Relaxed crystal structures

NaInSe2 (I-42d), relaxed in HSE06:
{"group": "I-42d", "cell": {"a": 6.701, "c": 10.978}, "sites": [["Na", "4a", 0, 0, 0], ["In", "4b", 0, 0, 0.5], ["Se", "8d", 0.2871, 0.25, 0.125]]}
